Relaxed surfaces of CaRh3Si2 (Imma)

Miller indices refer to the conventional cell with roughly a = 7.1 Å, b = 9.7 Å, c = 5.6 Å. A slab's termination, or an adsorbate's site, needn't be the most stable one. Unless it was free, the lattice is the bulk crystal's, which may come from another functional.

A (011) slab (12 Ca, 36 Rh and 24 Si atoms), relaxed in r2SCAN:
72
Lattice="7.0276 0 0 0 11.189 0 0 0 29.5515" pbc="T T F"
Rh 1.827 7.001 7.583
Rh 5.201 7.001 7.583
Ca 3.514 4.418 7.879
Ca 0 9.605 7.887
Si 0 6.7 8.998
Si 3.514 7.327 9.133
Si 3.514 1.01 9.383
Si 0 1.757 9.458
Rh 1.493 0.01 9.915
Rh 5.534 0.01 9.915
Rh 2.034 2.772 9.886
Rh 4.993 2.772 9.886
Rh 1.93 5.602 9.957
Rh 5.097 5.602 9.957
Rh 1.539 8.387 9.963
Rh 5.489 8.387 9.963
Si 0 4.142 10.396
Si 3.514 9.789 10.427
Si 3.514 4.228 11.1
Si 0 9.774 11.151
Ca 0 6.867 12.229
Rh 1.484 4.168 12.328
Rh 5.543 4.168 12.328
Ca 3.514 1.319 12.362
Ca 3.514 7.113 12.414
Rh 2.032 9.792 12.361
Rh 4.996 9.792 12.361
Ca 0 1.48 12.548
Si 3.514 4.108 13.669
Si 0 9.701 13.705
Si 0 4.375 14.162
Si 3.514 9.989 14.211
Rh 2 5.594 14.748
Rh 5.027 5.594 14.748
Rh 1.757 2.793 14.776
Rh 5.271 2.793 14.776
Rh 1.757 8.388 14.776
Rh 5.271 8.388 14.776
Rh 1.514 11.182 14.803
Rh 5.514 11.182 14.803
Si 0 6.786 15.341
Si 3.514 1.212 15.39
Si 3.514 7.075 15.847
Si 0 1.479 15.882
Ca 3.514 4.107 17.004
Ca 0 9.663 17.137
Rh 2.029 1.419 17.223
Rh 4.998 1.419 17.223
Ca 0 4.267 17.19
Rh 1.482 6.984 17.19
Rh 5.546 6.984 17.19
Ca 3.514 9.908 17.322
Si 3.514 7.002 18.401
Si 0 1.358 18.451
Si 0 6.986 19.125
Si 3.514 1.445 19.155
Rh 2.02 5.576 19.636
Rh 5.007 5.576 19.636
Rh 1.975 8.389 19.588
Rh 5.053 8.389 19.588
Rh 1.583 11.174 19.595
Rh 5.444 11.174 19.595
Rh 1.479 2.815 19.666
Rh 5.548 2.815 19.666
Si 3.514 3.83 20.093
Si 0 4.577 20.169
Si 0 9.448 20.418
Si 3.514 10.075 20.554
Ca 0 1.169 21.672
Ca 3.514 7.171 21.664
Rh 1.687 9.775 21.969
Rh 5.341 9.775 21.969

A (011) slab (6 Ca, 18 Rh and 12 Si atoms), relaxed in r2SCAN with the first 12 atoms held:
36
Lattice="6.6064 0 0 -2.8686 5.9511 0 0 0 28.3682" pbc="T T F"
Ca 0.761 3.672 12.354
Rh 2.25 0.947 12.505
Rh 3.861 3.513 12.505
Ca 5.351 0.789 12.655
Si -1.6 5.154 13.839
Si 2.891 2.333 14.343
Rh 0.809 1.281 14.927
Rh -1.431 2.974 14.927
Rh 2.935 4.666 14.927
Rh 0.438 5.949 14.927
Si 0.853 3.614 15.51
Si 5.344 0.793 16.014
Rh -0.354 1.968 7.67
Rh 1.811 5.415 7.67
Ca 3.135 2.18 7.768
Ca -1.787 5.272 7.983
Si 0.724 3.695 8.824
Si 5.369 0.777 9.463
Rh 1.025 1.597 10.084
Rh -1.279 3.169 10.075
Rh 2.744 4.335 10.084
Rh 0.328 5.728 10.075
Si 3.314 2.068 10.712
Si -1.798 5.279 11.112
Ca -1.595 5.151 17.156
Ca 2.984 2.275 17.355
Rh -0.106 2.468 17.369
Rh 1.469 4.976 17.369
Si 5.431 0.738 18.583
Si 0.685 3.719 19.286
Rh 3.44 0.219 19.801
Rh 0.814 1.275 19.792
Rh 5.035 2.757 19.801
Rh 2.943 4.665 19.792
Si -1.385 5.019 20.171
Si 2.761 2.415 20.284

A (101) slab (12 Ca, 36 Rh and 24 Si atoms), relaxed in r2SCAN:
72
Lattice="6.6064 0 0 1.003 13.1748 0 0 0 28.148" pbc="T T F"
Rh 0.962 9.675 7.828
Si 0.594 7.483 8.366
Si 3.167 9.873 8.358
Si 0.167 1.044 8.472
Si 2.511 3.2 8.46
Ca 4.503 5.808 8.705
Ca 5.156 12.297 8.687
Rh 4.687 2.101 8.799
Rh 1.584 5.352 8.799
Rh 5.196 8.787 8.798
Rh 2.01 11.969 8.796
Rh 2.189 1.195 9.738
Rh 2.584 7.916 9.743
Ca 6.664 3.516 10.642
Rh 3.208 3.717 10.636
Rh 6.708 6.948 10.625
Rh 3.708 10.297 10.645
Rh 6.224 0.395 10.66
Ca 7.169 10.071 10.72
Si 4.211 1.597 11.03
Si 2.198 5.853 10.992
Si 4.663 8.127 10.991
Si 2.652 12.389 11.022
Rh 4.933 12.506 11.817
Rh 4.472 5.86 11.874
Si 4.321 3.587 12.767
Si 6.75 5.844 12.753
Si 4.833 10.211 12.762
Si 7.227 12.425 12.774
Rh 5.31 1.411 13.145
Ca 1.795 1.619 13.078
Rh 2.242 4.711 13.118
Rh 5.791 8.009 13.111
Ca 2.316 8.201 13.113
Rh 2.741 11.282 13.133
Rh 6.359 3.831 14.074
Rh 6.86 10.419 14.074
Rh 3.869 2.951 15.03
Rh 0.801 6.251 15.003
Rh 4.374 9.556 15.015
Ca 4.798 12.636 15.035
Rh 1.323 12.828 15.037
Ca 4.316 6.044 15.07
Si 5.968 1.819 15.395
Si 1.79 4.076 15.381
Si 6.494 8.412 15.374
Si 2.281 10.626 15.386
Rh 1.64 1.803 16.274
Rh 2.181 8.332 16.331
Si 1.901 6.066 17.118
Si 4.462 8.448 17.126
Si 3.913 1.81 17.156
Si 2.452 12.711 17.157
Ca 6.552 10.767 17.428
Rh 6.01 0.714 17.523
Rh 2.903 3.946 17.512
Ca 6.054 4.147 17.506
Rh 6.494 7.268 17.488
Rh 3.406 10.541 17.503
Rh 3.922 6.467 18.41
Rh 4.531 12.921 18.405
Rh 4.528 2.31 19.349
Rh 1.425 5.562 19.349
Rh 1.919 12.05 19.35
Ca 1.608 1.855 19.443
Rh 5.104 8.868 19.352
Ca 1.959 8.541 19.461
Si 3.6 4.462 19.688
Si 5.944 6.618 19.676
Si 5.518 0.179 19.782
Si 3.948 10.965 19.79
Rh 6.153 11.163 20.32

A (010) slab (6 Ca, 18 Rh and 12 Si atoms), relaxed in r2SCAN with the first 12 atoms held:
36
Lattice="5.5925 0 0 0 7.0276 0 0 0 27.8844" pbc="T T F"
Si 1.107 0 12.356
Si 1.689 3.514 12.356
Rh 2.796 1.515 13.106
Rh 0 1.999 13.106
Rh 0 5.028 13.106
Rh 2.796 5.513 13.106
Si 4.485 0 13.857
Si 3.903 3.514 13.857
Ca 1.572 0 15.529
Rh 4.194 1.757 15.529
Ca 1.224 3.514 15.529
Rh 4.194 5.271 15.529
Si 4.542 0 7.791
Si 3.847 3.514 7.791
Rh 2.822 1.49 8.281
Rh 5.567 2.023 8.281
Rh 5.567 5.004 8.281
Rh 2.822 5.537 8.281
Si 1.112 0 8.958
Si 1.684 3.514 8.958
Ca 4.011 0 10.741
Rh 1.398 1.757 10.68
Ca 4.378 3.514 10.741
Rh 1.398 5.271 10.68
Si 4.444 0 17.155
Si 3.945 3.514 17.155
Rh 2.796 1.555 17.941
Rh 0 1.959 17.941
Rh 0 5.068 17.941
Rh 2.796 5.473 17.941
Si 1.165 0 18.833
Si 1.631 3.514 18.833
Ca 4.029 0 20.195
Ca 4.36 3.514 20.195
Rh 1.398 1.757 20.354
Rh 1.398 5.271 20.354

A (130) slab (16 Ca, 48 Rh and 32 Si atoms), relaxed in r2SCAN:
96
Lattice="11.1851 0 0 2.7963 11.6017 0 0 0 26.7605" pbc="T T F"
Rh 12.535 11.019 7.568
Si 1.61 5.446 8.159
Si 7.251 5.503 8.192
Si 10.005 1.64 8.279
Rh 5.532 3.867 8.309
Ca 3.984 9.533 8.287
Si 4.492 1.807 8.415
Rh 8.406 3.473 8.392
Rh 11.1 3.757 8.385
Ca 9.673 9.664 8.432
Rh 2.795 3.466 8.453
Rh 12.647 7.538 9.094
Rh 7.021 7.582 9.118
Rh 2.8 0.567 9.434
Si 6.76 2.283 9.488
Si 1.163 2.289 9.623
Si 12.44 9.921 9.551
Rh 8.382 0.492 9.694
Ca 9.915 6.179 9.731
Si 6.705 9.997 9.664
Rh 5.535 0.197 9.792
Rh 11.173 0.202 9.8
Ca 4.294 6.192 9.836
Rh 7.001 4.631 10.493
Rh 1.385 4.742 10.486
Si 4.554 10.72 11
Ca 9.653 3.028 11.15
Rh 2.821 9.036 11.101
Rh 8.399 9.075 11.073
Ca 4.032 3.039 11.18
Rh 11.185 8.754 11.222
Si 7.282 6.92 11.303
Si 12.846 6.976 11.339
Rh 5.592 8.612 11.328
Si 9.92 10.865 11.382
Rh 6.983 1.633 11.77
Rh 1.404 1.348 11.883
Si 9.484 7.519 12.529
Si 1.143 3.725 12.639
Rh 5.598 5.91 12.607
Rh 11.181 5.865 12.624
Ca 7.09 11.428 12.612
Ca 12.736 11.415 12.563
Si 6.67 3.787 12.743
Rh 8.407 5.411 12.781
Rh 2.788 5.481 12.808
Si 3.965 7.632 12.792
Rh 4.179 10.039 13.285
Rh 9.802 9.658 13.475
Si 7.22 0.464 13.968
Rh 8.397 2.614 13.953
Rh 2.779 2.684 13.979
Si 4.515 4.308 14.017
Rh 11.189 2.23 14.137
Si 10.042 4.37 14.122
Ca 6.892 8.268 14.148
Si 1.701 0.576 14.231
Rh 5.587 2.185 14.153
Ca 12.43 8.282 14.198
Rh 9.781 6.747 14.878
Rh 4.202 6.462 14.991
Si 9.525 1.119 15.422
Si 4.061 8.832 15.378
Rh 8.389 11.085 15.432
Si 3.903 1.175 15.458
Rh 2.797 10.942 15.539
Ca 1.532 5.067 15.611
Ca 7.154 5.056 15.58
Rh 5.582 10.622 15.688
Rh 11.16 10.66 15.66
Si 9.427 8.977 15.76
Rh 9.801 3.353 16.275
Rh 4.184 3.464 16.268
Ca 6.891 1.903 16.925
Ca 1.27 1.916 17.03
Rh 5.65 7.899 16.969
Rh 11.197 7.893 16.961
Si 10.022 5.806 17.137
Rh 2.803 7.603 17.066
Si 7.276 9.7 17.096
Si 12.726 9.775 17.209
Si 4.425 5.812 17.272
Rh 8.385 7.528 17.327
Rh 4.164 0.513 17.642
Rh 9.723 0.557 17.666
Rh 8.39 4.629 18.308
Si 6.693 6.288 18.345
Ca 4.308 10.033 18.328
Rh 11.27 4.338 18.376
Rh 2.779 4.622 18.369
Rh 5.653 4.228 18.452
Si 12.365 6.455 18.482
Ca 9.998 10.164 18.474
Si 3.934 2.592 18.568
Si 9.575 2.649 18.601
Rh 12.631 8.678 19.192

A (121) slab (16 Ca, 48 Rh and 32 Si atoms), relaxed in r2SCAN with the first 30 atoms held:
96
Lattice="8.9813 0 0 2.0165 13.0581 0 0 0 28.0106" pbc="T T F"
Si 7.284 1.801 12.242
Si 8.292 8.33 12.242
Rh 8.477 3.928 12.381
Rh 9.485 10.457 12.381
Si 9.671 6.055 12.521
Si 10.679 12.584 12.521
Ca 2.503 3.286 13.092
Ca 3.512 9.815 13.092
Rh 2.926 6.358 13.305
Rh 7.417 6.358 13.305
Rh 3.935 12.887 13.305
Rh 8.425 12.887 13.305
Si 4.172 0.64 13.527
Si 5.18 7.169 13.527
Rh 5.728 2.461 14.005
Rh 6.736 8.99 14.005
Si 7.284 4.283 14.483
Si 8.292 10.812 14.483
Rh 5.047 5.094 14.705
Rh 9.537 5.094 14.705
Rh 6.055 11.623 14.705
Rh 10.546 11.623 14.705
Ca 8.952 1.637 14.918
Ca 9.96 8.166 14.918
Si 2.793 5.397 15.489
Si 3.801 11.926 15.489
Rh 2.978 0.995 15.629
Rh 3.987 7.524 15.629
Si 4.172 3.122 15.769
Si 5.18 9.651 15.769
Rh 6.843 1.593 7.634
Si 7.858 3.654 7.769
Si 8.705 10.666 7.922
Ca 0.979 1.238 8.442
Rh 1.031 4.302 8.388
Rh 1.938 10.874 8.408
Rh 5.641 4.075 8.507
Ca 2.115 7.754 8.464
Rh 6.499 10.595 8.45
Si 3.389 4.849 8.602
Si 4.277 11.423 8.569
Si 5.156 1.935 9.102
Si 6.227 8.492 9.177
Rh 3.741 0.087 9.325
Rh 4.82 6.61 9.331
Ca 7.982 6.047 9.862
Rh 8.509 9.297 9.904
Rh 4.073 9.373 9.901
Rh 3.07 2.839 9.951
Rh 7.563 2.793 10.028
Ca 9.059 12.754 9.982
Si 0.833 3.623 10.513
Si 1.829 10.14 10.509
Rh 2.3 5.509 10.642
Rh 3.287 12.039 10.666
Si 2.814 0.758 11.303
Si 3.828 7.296 11.297
Rh 5.077 1.523 11.444
Rh 6.109 8.027 11.45
Rh 0.572 1.514 11.495
Rh 1.564 8.036 11.456
Ca 5.397 4.526 11.586
Ca 6.416 11.046 11.555
Ca 7.066 6.926 16.424
Ca 6.047 0.405 16.456
Rh 2.911 9.937 16.515
Rh 1.918 3.416 16.555
Rh 6.355 3.425 16.561
Rh 7.387 9.929 16.567
Si 8.636 4.156 16.713
Si 9.65 10.694 16.708
Rh 2.212 12.47 17.344
Rh 1.182 5.942 17.368
Si 1.654 1.311 17.502
Si 2.649 7.829 17.498
Rh 4.9 8.658 17.982
Ca 5.421 11.755 18.028
Rh 8.39 2.078 18.11
Rh 3.954 2.154 18.106
Ca 4.481 5.404 18.149
Rh 9.394 8.613 18.059
Rh 7.644 4.842 18.679
Rh 8.723 11.364 18.686
Si 6.237 2.96 18.834
Si 7.308 9.517 18.908
Si 8.187 0.029 19.442
Si 9.075 6.602 19.408
Ca 1.367 3.698 19.547
Rh 6.823 7.376 19.503
Rh 1.544 0.577 19.603
Rh 5.965 0.856 19.561
Rh 2.452 7.149 19.623
Ca 2.504 10.214 19.569
Si 3.759 0.785 20.088
Si 4.606 7.797 20.242
Rh 5.621 9.858 20.376

A (001) slab (8 Ca, 24 Rh and 16 Si atoms), relaxed in r2SCAN with the first 16 atoms held:
48
Lattice="7.0276 0 0 0 9.6911 0 0 0 26.3219" pbc="T T F"
Rh 1.999 0 11.995
Rh 5.028 0 11.995
Rh 1.999 4.846 11.995
Rh 5.028 4.846 11.995
Si 0 0.751 13.103
Si 0 4.095 13.103
Ca 3.514 7.268 13.219
Rh 1.757 2.423 13.393
Rh 5.271 2.423 13.393
Ca 0 7.268 13.568
Si 3.514 0.751 13.684
Si 3.514 4.095 13.684
Rh 1.515 0 14.792
Rh 5.513 0 14.792
Rh 1.515 4.846 14.792
Rh 5.513 4.846 14.792
Si 0 1.198 7.885
Rh 2.021 2.423 7.88
Rh 5.006 2.423 7.88
Si 0 3.647 7.885
Ca 0 7.268 8.13
Si 3.514 0.627 8.286
Si 3.514 4.219 8.286
Rh 1.488 4.866 9.165
Rh 5.539 4.866 9.165
Rh 1.488 9.671 9.165
Rh 5.539 9.671 9.165
Si 3.514 5.762 10.311
Si 3.514 8.774 10.311
Ca 0 2.423 10.625
Rh 1.632 7.268 10.606
Rh 5.396 7.268 10.606
Ca 3.514 2.423 10.837
Si 0 5.55 10.929
Si 0 8.987 10.929
Si 3.514 5.638 15.944
Si 3.514 8.898 15.944
Ca 0 2.423 16.004
Ca 3.514 2.423 16.229
Rh 1.617 7.268 16.166
Rh 5.411 7.268 16.166
Si 0 5.516 16.62
Si 0 9.021 16.62
Rh 2.034 0.07 17.509
Rh 4.994 0.07 17.509
Rh 2.034 4.776 17.509
Rh 4.994 4.776 17.509
Ca 3.514 7.268 18.458
